Relaxed structures from a DFT study of RuCl2 adsorbed on Al-terminated RuAl(100)

They can include metastable forms and reference structures, such as a clean host or a free molecule. Learned potentials proposed many of the starting structures, and made any amorphous part.

A slab (Al48Cl2Ru37), relaxed in rev-vdW-DF2 with the first 48 atoms held:
87
Lattice="10.7907 0 0 -4.1503 9.9606 0 0 0 25" pbc="T T F"
Al 0 0 6
Al 4.15 0.83 6
Al 8.3 1.66 6
Al 1.66 2.49 6
Al 5.81 3.32 6
Al -0.83 4.15 6
Al 3.32 4.98 6
Al 7.471 5.81 6
Al 0.83 6.64 6
Al 4.98 7.471 6
Al -1.66 8.3 6
Al 2.49 9.131 6
Ru 2.075 0.415 7.496
Ru 6.225 1.245 7.496
Ru -0.415 2.075 7.496
Ru 3.735 2.905 7.496
Ru 7.886 3.735 7.496
Ru 1.245 4.565 7.496
Ru 5.395 5.395 7.496
Ru -1.245 6.225 7.496
Ru 2.905 7.056 7.496
Ru 7.055 7.886 7.496
Ru 0.415 8.716 7.496
Ru 4.565 9.546 7.496
Al 0 0 8.993
Al 4.15 0.83 8.993
Al 8.3 1.66 8.993
Al 1.66 2.49 8.993
Al 5.81 3.32 8.993
Al -0.83 4.15 8.993
Al 3.32 4.98 8.993
Al 7.471 5.81 8.993
Al 0.83 6.64 8.993
Al 4.98 7.471 8.993
Al -1.66 8.3 8.993
Al 2.49 9.131 8.993
Ru 2.075 0.415 10.489
Ru 6.225 1.245 10.489
Ru -0.415 2.075 10.489
Ru 3.735 2.905 10.489
Ru 7.886 3.735 10.489
Ru 1.245 4.565 10.489
Ru 5.395 5.395 10.489
Ru -1.245 6.225 10.489
Ru 2.905 7.056 10.489
Ru 7.055 7.886 10.489
Ru 0.415 8.716 10.489
Ru 4.565 9.546 10.489
Al 10.778 0.001 11.979
Al 4.163 0.829 11.979
Al 8.281 1.649 11.988
Al 1.656 2.496 11.973
Al 5.814 3.312 11.975
Al -0.833 4.153 11.973
Al 3.321 4.979 11.969
Al 7.47 5.811 11.969
Al 0.833 6.638 11.973
Al 4.977 7.479 11.975
Al -1.656 8.294 11.973
Al 2.51 9.142 11.988
Ru 2.075 0.415 13.427
Ru -0.409 2.066 13.522
Ru 3.725 2.884 13.514
Ru 7.878 3.735 13.533
Ru 1.248 4.551 13.523
Ru 5.395 5.395 13.523
Ru -1.248 6.24 13.523
Ru 2.913 7.055 13.533
Ru 7.065 7.906 13.514
Ru 0.409 8.725 13.522
Ru 6.189 1.236 13.58
Ru 4.601 9.555 13.58
Al 8.304 1.666 14.806
Al 5.782 3.319 14.802
Al -0.825 4.154 14.782
Al 3.317 4.958 14.785
Al 7.474 5.833 14.785
Al 0.825 6.636 14.782
Al 5.008 7.472 14.802
Al 2.486 9.125 14.806
Al 1.662 2.47 14.902
Al -1.662 8.321 14.902
Al 0.121 0.024 14.957
Al 4.029 0.806 14.957
Ru 2.075 0.416 16.523
Cl 1.64 2.643 17.23
Cl -1.641 8.148 17.23

A slab (Al48Cl2Ru37), relaxed in rev-vdW-DF2 with the first 48 atoms held:
87
Lattice="10.7907 0 0 -4.1503 9.9606 0 0 0 25" pbc="T T F"
Al 0 0 6
Al 4.15 0.83 6
Al 8.3 1.66 6
Al 1.66 2.49 6
Al 5.81 3.32 6
Al -0.83 4.15 6
Al 3.32 4.98 6
Al 7.471 5.81 6
Al 0.83 6.64 6
Al 4.98 7.471 6
Al -1.66 8.3 6
Al 2.49 9.131 6
Ru 2.075 0.415 7.496
Ru 6.225 1.245 7.496
Ru -0.415 2.075 7.496
Ru 3.735 2.905 7.496
Ru 7.886 3.735 7.496
Ru 1.245 4.565 7.496
Ru 5.395 5.395 7.496
Ru -1.245 6.225 7.496
Ru 2.905 7.056 7.496
Ru 7.055 7.886 7.496
Ru 0.415 8.716 7.496
Ru 4.565 9.546 7.496
Al 0 0 8.993
Al 4.15 0.83 8.993
Al 8.3 1.66 8.993
Al 1.66 2.49 8.993
Al 5.81 3.32 8.993
Al -0.83 4.15 8.993
Al 3.32 4.98 8.993
Al 7.471 5.81 8.993
Al 0.83 6.64 8.993
Al 4.98 7.471 8.993
Al -1.66 8.3 8.993
Al 2.49 9.131 8.993
Ru 2.075 0.415 10.489
Ru 6.225 1.245 10.489
Ru -0.415 2.075 10.489
Ru 3.735 2.905 10.489
Ru 7.886 3.735 10.489
Ru 1.245 4.565 10.489
Ru 5.395 5.395 10.489
Ru -1.245 6.225 10.489
Ru 2.905 7.056 10.489
Ru 7.055 7.886 10.489
Ru 0.415 8.716 10.489
Ru 4.565 9.546 10.489
Al 4.146 0.836 11.973
Al 8.303 1.651 11.975
Al 1.657 2.493 11.973
Al 5.811 3.319 11.969
Al -0.831 4.151 11.969
Al 3.323 4.978 11.973
Al 7.467 5.818 11.974
Al 0.834 6.634 11.973
Al 5 7.481 11.988
Al -1.674 8.301 11.978
Al 2.503 9.13 11.979
Al 6.62 9.95 11.988
Ru 0.414 8.715 13.425
Ru 2.08 0.405 13.521
Ru 6.214 1.224 13.515
Ru -0.423 2.075 13.533
Ru 3.738 2.89 13.523
Ru 7.884 3.735 13.523
Ru 1.242 4.58 13.524
Ru 5.402 5.395 13.533
Ru -1.236 6.246 13.512
Ru 2.898 7.065 13.523
Ru 7.091 7.895 13.58
Ru 4.528 9.536 13.581
Al 0.003 0.005 14.806
Al 8.272 1.659 14.802
Al 1.665 2.494 14.782
Al 5.806 3.298 14.785
Al -0.828 4.173 14.785
Al 3.314 4.975 14.782
Al 7.498 5.812 14.802
Al 4.976 7.465 14.806
Al 4.151 0.809 14.903
Al 0.825 6.66 14.9
Al -1.541 8.323 14.955
Al 2.365 9.106 14.958
Ru 0.408 8.714 16.523
Cl 4.131 0.981 17.232
Cl 0.831 6.482 17.226

A slab (Al48Cl2Ru37, net moment 0.4 μB), relaxed in rev-vdW-DF2 with the first 48 atoms held:
87
Lattice="10.7907 0 0 -4.1503 9.9606 0 0 0 25" pbc="T T F"
Al 0 0 6
Al 4.15 0.83 6
Al 8.3 1.66 6
Al 1.66 2.49 6
Al 5.81 3.32 6
Al -0.83 4.15 6
Al 3.32 4.98 6
Al 7.471 5.81 6
Al 0.83 6.64 6
Al 4.98 7.471 6
Al -1.66 8.3 6
Al 2.49 9.131 6
Ru 2.075 0.415 7.496
Ru 6.225 1.245 7.496
Ru -0.415 2.075 7.496
Ru 3.735 2.905 7.496
Ru 7.886 3.735 7.496
Ru 1.245 4.565 7.496
Ru 5.395 5.395 7.496
Ru -1.245 6.225 7.496
Ru 2.905 7.056 7.496
Ru 7.055 7.886 7.496
Ru 0.415 8.716 7.496
Ru 4.565 9.546 7.496
Al 0 0 8.993
Al 4.15 0.83 8.993
Al 8.3 1.66 8.993
Al 1.66 2.49 8.993
Al 5.81 3.32 8.993
Al -0.83 4.15 8.993
Al 3.32 4.98 8.993
Al 7.471 5.81 8.993
Al 0.83 6.64 8.993
Al 4.98 7.471 8.993
Al -1.66 8.3 8.993
Al 2.49 9.131 8.993
Ru 2.075 0.415 10.489
Ru 6.225 1.245 10.489
Ru -0.415 2.075 10.489
Ru 3.735 2.905 10.489
Ru 7.886 3.735 10.489
Ru 1.245 4.565 10.489
Ru 5.395 5.395 10.489
Ru -1.245 6.225 10.489
Ru 2.905 7.056 10.489
Ru 7.055 7.886 10.489
Ru 0.415 8.716 10.489
Ru 4.565 9.546 10.489
Al 4.149 0.808 11.99
Al 8.303 1.66 11.965
Al 1.663 2.495 11.971
Al 5.806 3.319 11.969
Al -0.829 4.148 11.965
Al 3.318 4.984 11.975
Al 7.47 5.815 11.969
Al 0.836 6.657 11.983
Al 4.976 7.471 11.975
Al -1.64 8.31 11.99
Al 2.478 9.119 11.983
Al 6.637 9.955 11.971
Ru 2.081 0.411 13.504
Ru 6.221 1.222 13.491
Ru -0.414 2.074 13.526
Ru 3.736 2.891 13.54
Ru 7.885 3.736 13.532
Ru 1.24 4.582 13.529
Ru 5.395 5.396 13.528
Ru -1.225 6.238 13.491
Ru 2.873 7.077 13.549
Ru 7.069 7.89 13.54
Ru 4.548 9.544 13.529
Ru 0.43 8.705 13.595
Al 10.782 0.002 14.787
Al 8.289 1.655 14.788
Al 1.655 2.498 14.788
Al 5.811 3.298 14.786
Al -0.83 4.163 14.788
Al 3.318 4.989 14.788
Al 7.492 5.818 14.786
Al 4.971 7.47 14.788
Al 4.147 0.877 14.958
Al 0.837 6.533 15.039
Al -1.705 8.285 14.958
Al 2.592 9.165 15.039
Ru 0.409 8.72 16.175
Cl 0.611 6.453 17.343
Cl 2.579 9.406 17.343

A slab (Al48Cl2Ru37), relaxed in rev-vdW-DF2 with the first 48 atoms held:
87
Lattice="10.7907 0 0 -4.1503 9.9606 0 0 0 25" pbc="T T F"
Al 0 0 6
Al 4.15 0.83 6
Al 8.3 1.66 6
Al 1.66 2.49 6
Al 5.81 3.32 6
Al -0.83 4.15 6
Al 3.32 4.98 6
Al 7.471 5.81 6
Al 0.83 6.64 6
Al 4.98 7.471 6
Al -1.66 8.3 6
Al 2.49 9.131 6
Ru 2.075 0.415 7.496
Ru 6.225 1.245 7.496
Ru -0.415 2.075 7.496
Ru 3.735 2.905 7.496
Ru 7.886 3.735 7.496
Ru 1.245 4.565 7.496
Ru 5.395 5.395 7.496
Ru -1.245 6.225 7.496
Ru 2.905 7.056 7.496
Ru 7.055 7.886 7.496
Ru 0.415 8.716 7.496
Ru 4.565 9.546 7.496
Al 0 0 8.993
Al 4.15 0.83 8.993
Al 8.3 1.66 8.993
Al 1.66 2.49 8.993
Al 5.81 3.32 8.993
Al -0.83 4.15 8.993
Al 3.32 4.98 8.993
Al 7.471 5.81 8.993
Al 0.83 6.64 8.993
Al 4.98 7.471 8.993
Al -1.66 8.3 8.993
Al 2.49 9.131 8.993
Ru 2.075 0.415 10.489
Ru 6.225 1.245 10.489
Ru -0.415 2.075 10.489
Ru 3.735 2.905 10.489
Ru 7.886 3.735 10.489
Ru 1.245 4.565 10.489
Ru 5.395 5.395 10.489
Ru -1.245 6.225 10.489
Ru 2.905 7.056 10.489
Ru 7.055 7.886 10.489
Ru 0.415 8.716 10.489
Ru 4.565 9.546 10.489
Al 0 0.01 11.974
Al 4.151 0.822 11.969
Al 8.31 1.664 11.974
Al 1.655 2.501 11.983
Al 5.812 3.327 11.972
Al -0.818 4.149 11.983
Al 3.298 4.975 11.991
Al 7.463 5.808 11.969
Al 0.834 6.618 11.991
Al 4.983 7.47 11.97
Al -1.655 8.305 11.972
Al 2.488 9.133 11.97
Ru 2.078 0.43 13.53
Ru 6.227 1.248 13.525
Ru -0.391 2.111 13.542
Ru 3.716 2.906 13.497
Ru 7.898 3.744 13.53
Ru 5.376 5.396 13.543
Ru -1.236 6.208 13.497
Ru 2.901 7.049 13.496
Ru 7.058 7.888 13.525
Ru 0.423 8.698 13.543
Ru 4.567 9.549 13.536
Ru 1.232 4.546 13.585
Al 0.007 0.02 14.789
Al 4.152 0.836 14.788
Al 8.316 1.674 14.789
Al 5.802 3.319 14.783
Al 7.476 5.814 14.788
Al 4.974 7.47 14.794
Al -1.658 8.292 14.783
Al 2.492 9.125 14.794
Al 1.697 2.397 15.038
Al -0.93 4.149 15.038
Al 3.361 4.98 14.958
Al 0.813 6.678 14.958
Ru 1.253 4.577 16.183
Cl 1.931 2.396 17.342
Cl -1.021 4.365 17.341

A slab (Al48Cl2Ru37), relaxed in rev-vdW-DF2 with the first 48 atoms held:
87
Lattice="10.7907 0 0 -4.1503 9.9606 0 0 0 25" pbc="T T F"
Al 0 0 6
Al 4.15 0.83 6
Al 8.3 1.66 6
Al 1.66 2.49 6
Al 5.81 3.32 6
Al -0.83 4.15 6
Al 3.32 4.98 6
Al 7.471 5.81 6
Al 0.83 6.64 6
Al 4.98 7.471 6
Al -1.66 8.3 6
Al 2.49 9.131 6
Ru 2.075 0.415 7.496
Ru 6.225 1.245 7.496
Ru -0.415 2.075 7.496
Ru 3.735 2.905 7.496
Ru 7.886 3.735 7.496
Ru 1.245 4.565 7.496
Ru 5.395 5.395 7.496
Ru -1.245 6.225 7.496
Ru 2.905 7.056 7.496
Ru 7.055 7.886 7.496
Ru 0.415 8.716 7.496
Ru 4.565 9.546 7.496
Al 0 0 8.993
Al 4.15 0.83 8.993
Al 8.3 1.66 8.993
Al 1.66 2.49 8.993
Al 5.81 3.32 8.993
Al -0.83 4.15 8.993
Al 3.32 4.98 8.993
Al 7.471 5.81 8.993
Al 0.83 6.64 8.993
Al 4.98 7.471 8.993
Al -1.66 8.3 8.993
Al 2.49 9.131 8.993
Ru 2.075 0.415 10.489
Ru 6.225 1.245 10.489
Ru -0.415 2.075 10.489
Ru 3.735 2.905 10.489
Ru 7.886 3.735 10.489
Ru 1.245 4.565 10.489
Ru 5.395 5.395 10.489
Ru -1.245 6.225 10.489
Ru 2.905 7.056 10.489
Ru 7.055 7.886 10.489
Ru 0.415 8.716 10.489
Ru 4.565 9.546 10.489
Al 10.776 0.017 11.978
Al 4.141 0.815 11.97
Al 8.307 1.658 11.999
Al 1.653 2.492 11.998
Al 5.819 3.335 11.969
Al -0.816 4.134 11.977
Al 3.312 4.966 11.972
Al 7.477 5.81 11.956
Al 0.838 6.618 11.961
Al 4.972 7.494 11.961
Al -1.667 8.302 11.956
Al 2.498 9.145 11.972
Ru 2.066 0.421 13.513
Ru 6.182 1.284 13.515
Ru 3.777 2.866 13.516
Ru 7.894 3.729 13.513
Ru 5.391 5.426 13.487
Ru -1.238 6.222 13.507
Ru 2.905 7.055 13.511
Ru 7.048 7.889 13.507
Ru 0.419 8.685 13.489
Ru -0.416 2.075 13.603
Ru 1.262 4.54 13.565
Ru 4.548 9.572 13.567
Al -0.839 4.158 14.808
Al 3.35 4.971 14.773
Al 7.48 5.811 14.765
Al 0.837 6.623 14.788
Al 4.973 7.488 14.788
Al -1.671 8.3 14.766
Al 2.46 9.138 14.772
Al -4.142 9.953 14.808
Al 4.104 0.678 14.869
Al 8.25 1.686 14.927
Al 1.708 2.466 14.925
Al 5.856 3.474 14.867
Ru 4.967 2.085 16.522
Cl 7.263 1.632 17.104
Cl 2.67 2.527 17.105
